Relaxed point defects in Bi2Ti2O7 (Fd-3m)

Each is one defect in a periodic cell, named by the atoms that it adds and removes. Nearby atoms may have rearranged, and its site needn't be the most stable one. Unless it was free, the lattice is the bulk crystal's, which may come from another functional.

One O vacancy (Bi16O55Ti16, charge +2), loosely relaxed in r2SCAN:
87
Lattice="0 10.3219 0 -10.3219 0 0 0 0 10.3219" pbc="T T T"
Ti -2.552 2.49 0.004
Bi -2.653 8.106 0.146
Ti -5.254 10.319 0.077
Bi -7.622 2.698 0.548
O -1.255 3.877 0.687
O -6.597 9.172 0.755
O -5.834 1.416 1.236
O -8.866 4.513 1.161
O -0.735 6.38 1.296
O -6.92 6.495 1.27
O -3.849 6.526 1.269
O -9.02 8.363 1.331
O -3.879 9.592 1.277
O -1.89 1.301 1.357
O -3.746 3.354 1.369
O -6.446 3.87 1.909
O -1.424 8.92 1.877
Bi -2.403 5.012 2.246
Bi -7.985 9.97 2.411
Bi -0.151 2.092 2.628
Ti -5.021 2.68 2.605
Ti -7.688 5.318 2.569
Ti -0.113 7.716 2.57
Ti -2.657 10.262 2.69
Bi -5.041 7.6 2.871
O -9.072 6.393 3.314
O -3.942 1.25 3.367
O -1.133 3.631 3.625
O -1.251 0.658 3.797
O -6.389 5.96 3.837
O -9.593 9.073 3.766
O -6.642 9.122 3.765
O -6.419 1.909 3.898
O -8.452 3.938 3.86
O -4.403 3.881 3.932
O -1.241 6.952 3.926
O -3.366 9.006 3.898
O -9.121 1.361 4.438
O -3.916 6.51 4.486
Bi -10.142 5.158 4.839
Bi -5.318 0.314 4.99
Ti -7.761 2.611 5.05
Ti -2.555 7.627 5.199
Ti -10.245 10.267 5.203
Bi -2.714 2.903 5.309
Ti -5.248 5.176 5.274
Bi -7.621 7.826 5.48
O -6.557 3.952 5.91
O -1.289 9.049 5.877
O -8.926 9.532 6.345
O -0.802 1.236 6.433
O -6.984 1.292 6.385
O -3.895 1.375 6.429
O -9.057 3.334 6.443
O -3.877 4.463 6.44
O -9.035 6.324 6.459
O -5.897 6.514 6.455
O -1.862 6.465 6.523
O -3.761 8.48 6.553
O -1.413 3.789 6.991
O -6.456 8.996 7.001
Bi -2.465 10.217 7.424
Ti -7.661 0.076 7.664
Ti -0.1 2.61 7.653
Bi -7.895 4.801 7.681
Ti -2.638 5.151 7.847
Bi -0.134 7.42 7.833
Ti -5.062 7.822 7.758
Bi -5.075 2.434 8.097
O -9.086 1.222 8.297
O -3.95 6.395 8.504
O -6.372 0.724 8.95
O -9.618 3.884 8.938
O -3.325 3.826 9.04
O -1.254 5.868 8.979
O -1.189 1.811 9.095
O -6.41 7.075 9.098
O -4.412 9.027 9.101
O -8.486 9.126 9.057
O -1.107 9.214 9.072
O -6.615 3.67 9.334
O -9.078 6.51 9.505
O -3.888 1.33 9.604
Bi -10.083 0.22 9.94
Bi -5.296 5.488 10.213
Ti -7.793 7.765 10.21
Ti -10.244 5.114 10.311

One O vacancy (Bi16O55Ti16, charge +1, atomic moments summing to 0.7 μB), loosely relaxed in r2SCAN:
87
Lattice="0 10.3219 0 -10.3219 0 0 0 0 10.3219" pbc="T T T"
Ti -2.55 2.489 0.003
Bi -2.674 8.09 0.145
Ti -5.255 10.318 0.08
Bi -7.628 2.671 0.497
O -1.267 3.876 0.683
O -6.587 9.154 0.74
O -8.889 4.47 1.174
O -1.863 1.289 1.338
O -5.858 1.393 1.256
O -0.737 6.377 1.294
O -6.957 6.475 1.255
O -3.875 6.52 1.289
O -9.044 8.399 1.309
O -3.878 9.602 1.275
O -3.751 3.333 1.37
O -6.454 3.855 1.896
O -1.421 8.922 1.864
Bi -2.42 5.006 2.247
Bi -7.979 9.998 2.415
Bi -0.12 2.124 2.617
Ti -5.038 2.673 2.602
Ti -7.695 5.289 2.566
Ti -0.106 7.722 2.551
Ti -2.644 10.279 2.682
Bi -5.052 7.619 2.895
O -9.078 6.389 3.282
O -3.932 1.249 3.353
O -1.16 3.697 3.659
O -1.234 0.66 3.787
O -6.387 5.948 3.824
O -9.592 9.057 3.775
O -6.581 9.115 3.841
O -6.408 1.914 3.911
O -8.453 3.932 3.867
O -4.407 3.885 3.925
O -1.241 6.958 3.921
O -3.347 9.006 3.891
O -9.098 1.346 4.415
O -3.915 6.515 4.487
Bi -10.14 5.182 4.828
Bi -5.302 0.32 5.003
Ti -7.76 2.604 5.061
Ti -2.547 7.638 5.188
Ti -10.244 10.265 5.185
Bi -2.703 2.907 5.295
Ti -5.253 5.176 5.259
Bi -7.621 7.847 5.479
O -6.551 3.954 5.91
O -1.283 9.049 5.871
O -0.771 1.231 6.436
O -6.986 1.295 6.398
O -3.872 1.377 6.449
O -9.048 3.314 6.447
O -3.872 4.467 6.43
O -5.892 6.521 6.448
O -8.921 9.559 6.351
O -9.044 6.334 6.468
O -1.862 6.466 6.517
O -3.764 8.487 6.547
O -1.409 3.788 6.989
O -6.457 9.007 7.014
Bi -2.453 10.205 7.425
Ti -7.679 0.089 7.696
Ti -0.092 2.597 7.664
Bi -7.899 4.803 7.661
Ti -2.636 5.15 7.842
Bi -0.15 7.425 7.839
Ti -5.064 7.823 7.751
Bi -5.063 2.44 8.093
O -9.078 1.235 8.355
O -3.95 6.397 8.502
O -9.612 3.888 8.939
O -6.378 0.742 8.965
O -3.328 3.825 9.032
O -1.254 5.858 8.976
O -1.203 1.82 9.083
O -6.415 7.071 9.09
O -4.416 9.027 9.101
O -8.479 9.12 9.053
O -1.163 9.16 9.059
O -6.589 3.706 9.291
O -9.084 6.503 9.522
O -3.895 1.332 9.615
Bi -10.101 0.189 9.995
Bi -5.301 5.486 10.218
Ti -7.792 7.766 10.218
Ti -10.245 5.107 10.318

One Bi vacancy (Bi15O56Ti16, charge -3), loosely relaxed in r2SCAN:
87
Lattice="0 10.3219 0 -10.3219 0 0 0 0 10.3219" pbc="T T T"
Ti -2.649 2.673 0.042
Bi -2.222 7.72 0.071
Bi -5.301 5.094 0.26
O -1.239 3.813 0.703
O -6.474 9.06 0.765
O -9.258 1.056 1.05
O -5.926 1.349 1.214
O -3.963 3.377 1.225
O -6.928 6.471 1.315
O -3.809 6.512 1.278
O -0.763 6.485 1.289
O -3.958 9.64 1.318
O -2.01 1.388 1.365
O -9.076 4.542 1.354
O -8.952 8.366 1.376
O -6.409 3.993 1.917
O -1.416 8.943 1.916
Bi -0.252 2.403 2.244
Bi -5.209 7.977 2.336
Bi -8.081 10.131 2.418
Ti -5.252 2.504 2.504
Ti -7.802 5.131 2.642
Ti -10.313 7.719 2.624
Ti -2.606 10.225 2.562
Bi -2.603 5.4 2.825
O -3.916 1.337 3.328
O -9.008 6.518 3.396
O -6.514 1.999 3.802
O -1.289 3.793 3.807
O -6.505 9.046 3.828
O -9.686 9.147 3.775
O -1.354 0.801 3.866
O -8.451 3.95 3.949
O -4.392 3.875 3.891
O -1.338 6.995 3.852
O -3.378 9.059 3.888
O -6.478 5.93 3.961
O -9.068 1.299 4.486
O -3.827 6.392 4.453
Bi -2.723 2.408 4.874
Ti -7.723 2.498 5.093
Ti -5.101 5.129 5.134
Bi -7.583 7.508 5.107
Ti -0.018 0.046 5.176
Bi -10.27 4.954 5.282
Ti -2.543 7.796 5.256
Bi -5.128 10.1 5.35
O -1.299 9.069 5.858
O -6.423 3.847 6.007
O -6.97 1.214 6.346
O -9.026 3.409 6.432
O -1.877 6.473 6.443
O -3.958 8.418 6.381
O -3.777 1.195 6.494
O -0.753 1.289 6.505
O -3.886 4.432 6.505
O -8.983 6.37 6.468
O -5.989 6.419 6.482
O -9.105 9.604 6.492
O -6.416 9.034 6.921
O -1.173 4.002 7.011
Ti -7.695 0.005 7.624
Bi -7.593 5.044 7.614
Ti -0.016 2.623 7.749
Bi -4.903 2.792 7.705
Ti -2.506 5.266 7.754
Ti -5.127 7.691 7.846
Bi -10.04 7.975 7.887
Bi -2.284 0.237 7.995
O -8.919 1.401 8.297
O -3.811 6.52 8.395
O -8.313 8.92 8.903
O -1.357 1.987 8.957
O -3.335 3.888 8.99
O -4.535 9.074 9.013
O -6.537 0.706 9.059
O -9.554 3.847 9.08
O -6.398 3.755 9.097
O -1.318 5.922 9.123
O -6.412 6.94 9.074
O -1.017 9.147 9.18
O -3.836 1.282 9.561
O -9.066 6.498 9.616
Bi -7.896 2.232 10.068
Ti -5.155 0.033 10.231
Ti -10.245 5.124 10.32
Ti -7.739 7.703 10.292

One interstitial O atom (Bi16O57Ti16, charge -2), relaxed in r2SCAN:
89
Lattice="0 10.3219 0 -10.3219 0 0 0 0 10.3219" pbc="T T T"
Ti -5.209 0.101 0.095
Bi -7.931 2.854 0.089
Ti -0.043 5.183 0.088
Bi -2.529 7.95 0.329
O -6.411 9.007 0.702
O -1.331 3.927 0.774
O -9.099 1.294 1.275
O -5.866 1.345 1.299
O -3.916 3.419 1.32
O -8.975 4.471 1.266
O -3.912 6.397 1.268
O -0.75 6.507 1.268
O -9.049 8.507 1.275
O -3.828 9.597 1.261
O -1.905 1.363 1.372
O -7.061 6.508 1.363
O -6.479 3.9 1.532
O -1.359 9.004 1.898
Bi -5.448 7.684 2.353
Bi -2.639 4.95 2.456
Ti -2.592 0.076 2.606
Ti -10.255 7.809 2.569
Bi -7.928 0.009 2.735
Bi -0.119 2.378 2.746
Ti -5.308 2.708 2.66
Ti -7.64 5.079 2.691
O -3.97 1.254 3.293
O -9.075 6.405 3.291
O -6.473 9.026 3.819
O -9.58 9.111 3.816
O -1.253 0.752 3.851
O -6.472 1.565 3.869
O -4.127 3.832 3.866
O -8.78 3.911 3.876
O -6.454 3.894 3.85
O -1.314 3.863 3.917
O -6.452 6.213 3.861
O -1.239 7.065 3.924
O -3.293 9.089 3.93
O -9.008 1.352 4.328
O -3.89 6.41 4.473
Bi -4.984 0.03 4.866
Bi -10.28 5.38 4.885
Ti -7.64 2.731 5.024
Ti -5.25 5.06 5.02
Ti -2.66 7.649 5.082
Ti -0.05 10.304 5.272
Bi -2.539 2.791 5.445
Bi -7.539 7.808 5.376
O -1.309 9.083 5.953
O -6.401 3.871 6.176
O -3.85 1.208 6.418
O -0.641 1.342 6.435
O -3.816 4.417 6.374
O -8.984 6.414 6.415
O -5.977 6.411 6.419
O -8.943 9.653 6.365
O -6.976 1.354 6.464
O -8.928 3.339 6.465
O -1.839 6.486 6.502
O -3.837 8.442 6.5
O -6.472 8.962 7.009
O -1.319 3.824 7.051
Ti -7.714 0.005 7.649
Bi -2.703 10.025 7.643
Ti -10.214 2.668 7.671
Bi -7.594 5.149 7.651
Ti -2.638 5.165 7.724
Bi -5.343 2.29 7.753
Bi -0.151 7.418 7.834
Ti -5.145 7.736 7.845
O -3.958 6.341 8.417
O -9.024 1.265 8.455
O -6.362 0.673 8.949
O -6.452 3.764 9.01
O -1.243 5.851 8.974
O -6.49 6.999 9.016
O -1.282 8.936 9.049
O -4.365 9.002 9.01
O -1.189 1.855 9.095
O -9.552 3.874 9.067
O -3.285 3.887 9.075
O -8.455 9.105 9.052
O -3.852 1.289 9.62
O -9.095 6.516 9.59
Bi -10.1 0.053 10.017
Ti -2.496 2.474 10.237
Bi -4.942 4.97 10.19
Ti -7.781 7.722 10.281

One interstitial O atom (Bi16O57Ti16, charge -3, atomic moments summing to 0.9 μB), loosely relaxed in r2SCAN:
89
Lattice="0 10.3219 0 -10.3219 0 0 0 0 10.3219" pbc="T T T"
Ti -5.21 0.106 0.095
Bi -7.918 2.854 0.101
Ti -0.034 5.181 0.091
Bi -2.527 7.951 0.326
O -6.412 9.008 0.699
O -1.33 3.929 0.77
O -9.1 1.294 1.277
O -5.869 1.345 1.28
O -3.908 3.429 1.304
O -8.984 4.467 1.264
O -3.915 6.397 1.272
O -0.752 6.511 1.265
O -9.051 8.509 1.276
O -3.828 9.592 1.256
O -1.91 1.362 1.369
O -7.067 6.515 1.358
O -6.476 3.905 1.523
O -1.363 9.002 1.897
Bi -5.458 7.68 2.357
Bi -2.648 4.939 2.462
Ti -2.593 0.077 2.604
Ti -10.254 7.804 2.571
Bi -7.933 0.013 2.742
Ti -5.312 2.712 2.67
Ti -7.635 5.071 2.707
Bi -0.102 2.382 2.761
O -3.972 1.242 3.28
O -9.079 6.417 3.296
O -6.474 9.026 3.822
O -9.592 9.114 3.813
O -1.261 0.753 3.852
O -6.472 1.553 3.853
O -4.109 3.817 3.862
O -8.794 3.914 3.872
O -6.448 3.893 3.851
O -1.312 3.864 3.92
O -6.455 6.22 3.864
O -1.241 7.067 3.922
O -3.294 9.087 3.926
O -9.019 1.339 4.322
O -3.879 6.408 4.48
Bi -4.989 0.038 4.862
Bi -10.275 5.374 4.884
Ti -7.624 2.735 5.024
Ti -5.25 5.05 5.022
Ti -2.662 7.651 5.08
Ti -0.048 10.307 5.273
Bi -2.536 2.783 5.442
Bi -7.527 7.79 5.37
O -1.312 9.086 5.952
O -6.4 3.871 6.2
O -3.852 1.209 6.413
O -0.634 1.346 6.435
O -3.803 4.401 6.382
O -8.986 6.411 6.422
O -5.988 6.426 6.429
O -8.948 9.657 6.368
O -6.97 1.346 6.465
O -8.935 3.364 6.481
O -1.835 6.491 6.505
O -3.841 8.443 6.497
O -6.475 8.965 7.008
O -1.314 3.827 7.051
Ti -7.708 0.006 7.645
Bi -2.721 10.023 7.644
Bi -5.342 2.3 7.739
Ti -10.204 2.673 7.668
Bi -7.605 5.13 7.654
Ti -2.634 5.162 7.715
Bi -0.155 7.425 7.839
Ti -5.153 7.724 7.841
O -3.958 6.341 8.408
O -9.024 1.266 8.456
O -6.359 0.672 8.945
O -6.45 3.755 9.014
O -1.244 5.851 8.975
O -6.49 7.008 9.021
O -4.368 9.003 9.005
O -1.186 1.864 9.1
O -9.548 3.88 9.069
O -3.284 3.886 9.07
O -1.288 8.943 9.05
O -8.454 9.109 9.054
O -3.843 1.284 9.615
O -9.098 6.523 9.588
Bi -10.1 0.059 10.012
Ti -2.499 2.477 10.239
Bi -4.944 4.955 10.196
Ti -7.778 7.723 10.289

One interstitial Ti atom (Bi16O56Ti17, charge +4), loosely relaxed in r2SCAN:
89
Lattice="0 10.3219 0 -10.3219 0 0 0 0 10.3219" pbc="T T T"
Ti -0.101 5.05 0.099
Bi -5.175 4.976 0.237
Bi -0.031 10.111 0.171
O -6.523 9.061 0.689
O -1.379 3.751 0.779
O -1.919 1.215 1.106
O -6.93 6.416 1.204
O -3.849 9.547 1.215
O -8.953 1.224 1.269
O -3.826 3.247 1.313
O -8.972 4.366 1.28
O -9.041 8.539 1.251
O -5.835 1.174 1.426
O -0.651 6.328 1.44
O -3.816 6.417 1.362
O -1.265 8.979 1.745
O -6.357 3.893 1.834
Ti -2.419 2.501 2.282
Bi -7.505 10.223 2.338
Ti -7.719 5.261 2.552
Ti -10.22 7.74 2.569
Ti -2.604 10.049 2.555
Ti -5.304 2.571 2.657
Bi -2.334 5.588 2.722
Bi -9.785 2.633 2.759
Bi -5.173 7.577 2.777
O -3.643 1.427 3.177
O -8.92 6.537 3.287
O -1.178 0.733 3.581
O -1.479 3.521 3.619
O -6.331 5.884 3.758
O -3.434 9.048 3.845
O -6.442 1.838 3.91
O -8.388 3.952 3.894
O -1.279 7.166 3.869
O -9.567 9.047 3.867
O -4.418 3.788 3.965
O -6.501 8.941 3.969
O -3.85 6.517 4.376
O -9.016 1.403 4.456
Ti -0.069 0.142 4.96
Ti -5.142 5.166 5.096
Bi -8.092 8.002 5.176
Ti -7.61 2.554 5.259
Bi -10.209 4.932 5.293
Ti -2.52 7.785 5.252
Bi -5.187 10.164 5.325
Bi -2.763 2.879 5.436
O -1.36 9.189 5.758
O -6.438 3.936 5.923
O -0.776 1.341 6.357
O -9.045 3.382 6.399
O -3.793 4.584 6.4
O -9.117 6.3 6.424
O -5.841 6.447 6.449
O -3.909 8.567 6.415
O -9.033 9.684 6.365
O -6.958 1.327 6.502
O -3.877 1.275 6.507
O -1.829 6.59 6.524
O -1.242 3.983 6.922
O -6.459 9.102 6.943
Bi -2.28 0.019 7.482
Bi -7.387 5.303 7.569
Ti -10.318 2.613 7.651
Ti -5.21 7.812 7.69
Ti -7.896 10.267 7.742
Ti -2.651 5.322 7.764
Bi -5.313 2.315 7.911
Bi -10.318 7.433 8.04
O -9.031 1.357 8.394
O -3.863 6.562 8.465
O -1.373 1.815 8.81
O -6.533 7.05 8.915
O -6.499 0.762 9.041
O -3.359 3.938 8.962
O -8.553 9.009 9
O -1.298 8.958 9.034
O -9.72 3.779 9.089
O -6.469 3.908 9.075
O -1.282 5.876 9.072
O -4.515 9.019 9.056
O -3.984 1.362 9.537
O -9.102 6.431 9.673
Ti -2.597 2.579 9.919
Bi -8.061 2.655 10.068
Ti -7.736 7.663 10.243
Bi -2.931 7.887 10.165
Ti -5.221 0.013 10.317

One interstitial Ti atom (Bi16O56Ti17, charge +3, atomic moments summing to 0.9 μB), loosely relaxed in r2SCAN:
89
Lattice="0 10.3219 0 -10.3219 0 0 0 0 10.3219" pbc="T T T"
Ti -0.089 5.052 0.104
Bi -5.131 4.921 0.235
Bi -0.12 10.145 0.208
O -6.545 9.066 0.681
O -1.334 3.764 0.844
O -1.932 1.135 1.073
O -6.936 6.44 1.217
O -9.052 8.547 1.25
O -3.889 9.52 1.221
O -8.996 1.234 1.265
O -3.868 3.235 1.273
O -8.955 4.381 1.286
O -5.879 1.185 1.39
O -0.65 6.341 1.44
O -3.83 6.404 1.357
O -6.354 3.901 1.846
O -1.283 8.981 1.776
Ti -2.354 2.53 2.258
Bi -7.541 10.223 2.319
Ti -7.688 5.271 2.546
Ti -5.284 2.544 2.638
Ti -10.221 7.74 2.563
Ti -2.652 10.07 2.555
Bi -2.318 5.591 2.737
Bi -9.777 2.696 2.762
Bi -5.17 7.581 2.771
O -3.679 1.407 3.118
O -8.905 6.561 3.29
O -1.215 0.796 3.585
O -1.399 3.625 3.667
O -6.314 5.886 3.765
O -6.441 1.849 3.901
O -4.384 3.791 3.942
O -8.38 3.974 3.909
O -1.264 7.153 3.889
O -6.516 8.951 3.941
O -3.444 9.044 3.852
O -9.584 9.073 3.856
O -9.029 1.421 4.449
O -3.838 6.513 4.382
Ti -0.085 0.171 4.942
Ti -5.12 5.153 5.089
Bi -8.101 8.018 5.165
Ti -7.612 2.558 5.257
Bi -10.2 4.939 5.316
Ti -2.508 7.775 5.272
Bi -5.194 10.159 5.312
Bi -2.73 2.872 5.387
O -1.366 9.204 5.753
O -6.421 3.927 5.914
O -0.775 1.348 6.36
O -9.034 3.386 6.416
O -3.777 4.556 6.391
O -5.828 6.427 6.449
O -3.911 8.562 6.418
O -9.043 9.701 6.351
O -6.947 1.32 6.486
O -3.866 1.269 6.47
O -9.089 6.33 6.463
O -1.827 6.587 6.54
O -1.238 3.979 6.93
O -6.464 9.088 6.925
Bi -2.275 0.049 7.494
Bi -7.373 5.29 7.576
Ti -0.012 2.608 7.682
Ti -5.214 7.795 7.678
Ti -7.899 10.257 7.729
Ti -2.655 5.268 7.798
Bi -5.286 2.315 7.897
Bi -0.004 7.444 8.06
O -9.018 1.358 8.387
O -3.865 6.548 8.459
O -1.354 1.818 8.835
O -6.543 7.043 8.903
O -6.504 0.761 9.022
O -3.355 3.928 8.984
O -8.536 8.986 8.965
O -1.329 8.962 9.042
O -9.706 3.777 9.106
O -6.455 3.875 9.071
O -1.282 5.862 9.083
O -4.537 8.997 9.058
O -3.995 1.325 9.512
O -9.106 6.435 9.68
Ti -2.612 2.535 10.029
Bi -8.039 2.621 10.058
Ti -7.739 7.669 10.236
Bi -2.953 7.87 10.158
Ti -5.235 0.012 10.302

One interstitial Bi atom (Bi17O56Ti16, charge +5), relaxed in r2SCAN:
89
Lattice="0 10.3219 0 -10.3219 0 0 0 0 10.3219" pbc="T T T"
Bi -0.304 0.357 0.084
Ti -2.684 2.727 0.146
Bi -7.863 2.765 0.13
Ti -7.629 7.586 0.102
O -1.411 4.084 0.634
O -6.348 8.981 0.773
O -3.423 6.856 0.913
O -6.017 1.173 1.278
O -9.084 1.335 1.31
O -9.111 4.326 1.282
O -7.053 6.274 1.31
O -0.477 6.495 1.304
O -3.804 9.809 1.296
O -1.823 1.405 1.351
O -3.973 3.251 1.396
O -8.876 8.423 1.371
O -6.594 3.705 2.027
O -1.089 9.245 1.954
Bi -2.064 5.46 2.289
Bi -7.709 10.12 2.345
Bi -4.782 8.226 2.354
Bi -5.088 5.199 2.513
Ti -5.299 2.239 2.592
Ti -10.253 7.917 2.575
Ti -2.441 0.059 2.667
Ti -8.061 5.071 2.656
Bi -10.231 2.438 2.967
O -3.878 1.28 3.412
O -9.05 6.443 3.448
O -6.317 8.987 3.72
O -1.337 4.014 3.768
O -1.267 6.996 3.836
O -3.228 8.974 3.756
O -6.516 1.668 3.929
O -8.601 3.783 3.919
O -1.314 0.847 3.989
O -4.653 3.731 4.018
O -6.594 5.7 3.978
O -9.452 9.008 3.953
O -3.996 6.388 4.469
O -9.114 1.293 4.555
Bi -2.831 2.643 4.902
Bi -7.658 7.537 4.94
Ti -2.746 7.654 5.115
Ti -7.788 2.513 5.245
Bi -0.244 5.393 5.207
Ti -10.263 10.207 5.24
Bi -5.448 0.072 5.276
Ti -5.223 5.084 5.46
O -1.357 9.022 5.834
O -6.55 3.86 6.017
O -1.943 6.33 6.333
O -3.815 1.269 6.39
O -9.013 6.557 6.441
O -3.905 8.483 6.411
O -7.009 1.248 6.48
O -3.878 4.29 6.479
O -5.994 6.45 6.483
O -0.729 1.183 6.597
O -9.007 3.214 6.565
O -9.089 9.62 6.598
O -6.488 9.067 6.923
O -1.202 3.869 7.034
Bi -2.417 10.243 7.365
Bi -7.917 4.889 7.591
Ti -2.494 4.989 7.611
Ti -5.327 7.852 7.593
Ti -0.044 2.471 7.783
Ti -7.802 0.069 7.878
Bi -9.885 7.907 7.938
Bi -5.052 2.406 7.951
O -3.893 6.417 8.27
O -9.026 1.296 8.637
O -6.336 0.701 8.971
O -6.419 3.911 9.002
O -3.411 3.91 9.024
O -1.342 6.005 8.989
O -4.325 8.946 9.027
O -8.3 8.966 9.043
O -1.293 1.944 9.142
O -9.515 3.886 9.068
O -6.334 7.014 9.066
O -1.308 9.021 9.257
Bi -2.696 7.609 9.549
O -3.912 1.376 9.627
O -9.005 6.471 9.553
Bi -5.098 5.345 9.836
Ti -5.084 0.03 10.237
Ti -10.285 5.191 10.225

One interstitial Bi atom (Bi17O56Ti16, charge +3), loosely relaxed in r2SCAN:
89
Lattice="0 10.3219 0 -10.3219 0 0 0 0 10.3219" pbc="T T T"
Ti -0.173 5.063 0.084
Bi -0.259 0.093 0.177
Bi -5.044 4.902 0.159
O -6.528 9.024 0.615
O -1.436 3.798 0.682
O -2.07 1.128 1.085
O -4.053 3.096 1.107
O -6.048 1.188 1.228
O -9.018 8.523 1.233
O -3.918 9.417 1.176
O -9.032 4.383 1.33
O -6.955 6.454 1.261
O -9.052 1.374 1.392
O -3.763 6.413 1.374
O -0.648 6.375 1.421
O -6.503 3.865 1.722
O -1.271 9.004 1.732
Bi -7.654 10.146 2.24
Ti -5.516 2.496 2.49
Ti -10.174 7.797 2.532
Ti -2.675 9.972 2.486
Bi -2.538 2.62 2.592
Ti -7.732 5.316 2.594
Bi -5.194 7.496 2.749
Bi -2.247 5.655 2.787
Bi -9.836 2.811 2.874
O -4.036 1.107 3.08
O -8.939 6.561 3.312
O -1.379 0.703 3.713
O -4.453 3.712 3.779
O -6.316 5.819 3.769
O -3.443 8.97 3.84
O -9.586 9.139 3.809
O -6.411 9.075 3.836
O -6.525 1.762 3.858
O -8.333 3.949 3.91
O -1.259 7.216 3.871
O -1.034 4.129 4.136
O -3.803 6.438 4.364
O -9.126 1.459 4.49
Bi -5.05 0.112 4.898
Ti -0.112 0.13 4.98
Ti -5.046 5.001 5.031
Bi -7.962 8.13 5.212
Ti -7.675 2.559 5.275
Ti -2.529 7.763 5.27
Bi -2.413 2.857 5.621
Bi -10.181 5.18 5.571
O -1.364 9.158 5.81
O -6.362 3.841 5.866
O -3.806 1.36 6.42
O -0.803 1.351 6.43
O -3.717 4.48 6.355
O -5.747 6.374 6.409
O -3.858 8.532 6.429
O -9.065 9.698 6.351
O -7.002 1.293 6.461
O -8.997 3.375 6.484
O -1.786 6.486 6.461
O -8.774 6.679 6.699
O -6.539 8.986 6.89
O -1.189 3.958 7.069
Bi -2.427 10.253 7.491
Bi -7.279 5.299 7.576
Ti -5.231 7.807 7.576
Ti -7.851 10.235 7.729
Bi -5.345 2.261 7.804
Ti -10.194 2.551 7.777
Ti -2.638 5.314 7.782
Bi -10.189 7.608 8.136
O -8.998 1.304 8.472
O -3.873 6.502 8.45
O -6.448 0.632 8.915
O -1.305 1.762 8.933
O -3.375 3.891 8.944
O -6.495 6.976 8.907
O -8.521 8.941 8.942
O -4.497 8.963 8.991
O -9.669 3.78 9.142
O -6.38 3.831 9.103
O -1.317 5.894 9.084
O -1.331 9.09 9.11
O -3.971 1.252 9.403
O -9.104 6.429 9.682
Ti -2.664 2.504 9.94
Bi -2.916 7.811 10.129
Ti -7.697 7.617 10.235
Ti -5.236 10.256 10.228
Bi -7.991 2.764 10.264

O in place of one Ti atom (Bi16O57Ti15, charge -2), relaxed in r2SCAN:
88
Lattice="0 10.3219 0 -10.3219 0 0 0 0 10.3219" pbc="T T T"
Ti -2.684 2.676 0.017
Bi -2.271 7.556 0.001
Ti -5.263 0.057 0.141
Ti -10.195 5.067 0.051
Bi -7.448 2.646 0.403
O -1.187 3.761 0.707
O -6.522 9.096 0.783
O -9.012 1.165 1.124
O -3.845 6.424 1.15
O -6.91 6.423 1.241
O -0.702 6.447 1.197
O -1.875 1.309 1.322
O -3.837 3.354 1.336
O -8.943 4.356 1.262
O -8.996 8.406 1.322
O -3.915 9.641 1.326
O -5.836 1.373 1.358
O -1.37 8.916 1.884
O -6.417 3.862 2.012
Bi -0.216 2.433 2.299
Bi -5.245 7.655 2.485
Bi -7.962 10.021 2.518
Ti -2.579 10.241 2.495
Ti -7.601 5.254 2.639
Ti -0.051 7.68 2.593
Bi -2.767 5.168 2.734
Ti -5.007 2.732 2.769
O -9.125 6.318 3.217
O -3.852 1.275 3.381
O -1.227 3.796 3.721
O -1.216 0.784 3.8
O -6.507 6.203 3.786
O -9.584 9.035 3.767
O -6.43 9.047 3.842
O -4.116 3.853 3.906
O -1.219 6.902 3.887
O -6.296 1.949 4.041
O -8.374 3.955 3.957
O -3.775 6.7 3.978
O -3.284 9.215 3.98
O -8.955 1.219 4.463
Bi -10.148 5.155 4.826
Bi -5.036 0.128 4.93
Bi -2.375 2.395 5.086
Ti -7.738 2.57 5.105
Ti -2.683 7.729 5.084
Ti -10.246 10.31 5.105
Bi -7.342 7.622 5.38
O -1.211 8.925 5.721
O -4.849 5.546 6.003
O -6.742 3.726 6.245
O -8.995 6.44 6.252
O -0.811 1.238 6.377
O -3.925 1.441 6.399
O -9.233 3.29 6.406
O -1.951 6.451 6.437
O -3.91 8.422 6.412
O -9.062 9.511 6.448
O -7.022 1.201 6.491
O -5.864 6.332 6.722
O -4.283 4.629 6.918
O -1.536 3.755 6.991
O -6.49 8.927 7.106
Bi -0.162 7.847 7.305
Bi -5.481 2.592 7.597
Ti -0.129 2.52 7.669
Bi -8.09 4.863 7.699
Ti -7.711 10.301 7.747
Ti -2.471 5.19 7.782
Ti -5.007 7.913 7.85
Bi -2.803 0.229 8.02
O -9.187 1.173 8.369
O -3.768 6.595 8.612
O -1.347 9.022 8.802
O -9.73 3.845 8.941
O -1.374 1.762 9.01
O -1.263 5.914 9.035
O -4.425 9.219 9.016
O -6.556 0.745 9.105
O -6.619 3.893 9.072
O -3.286 3.98 9.113
O -6.318 7.119 9.126
O -8.528 9.016 9.063
O -8.937 6.344 9.645
O -3.893 1.334 9.651
Bi -10.16 0 9.96
Bi -5.108 5.38 9.99
Ti -7.768 7.663 10.253
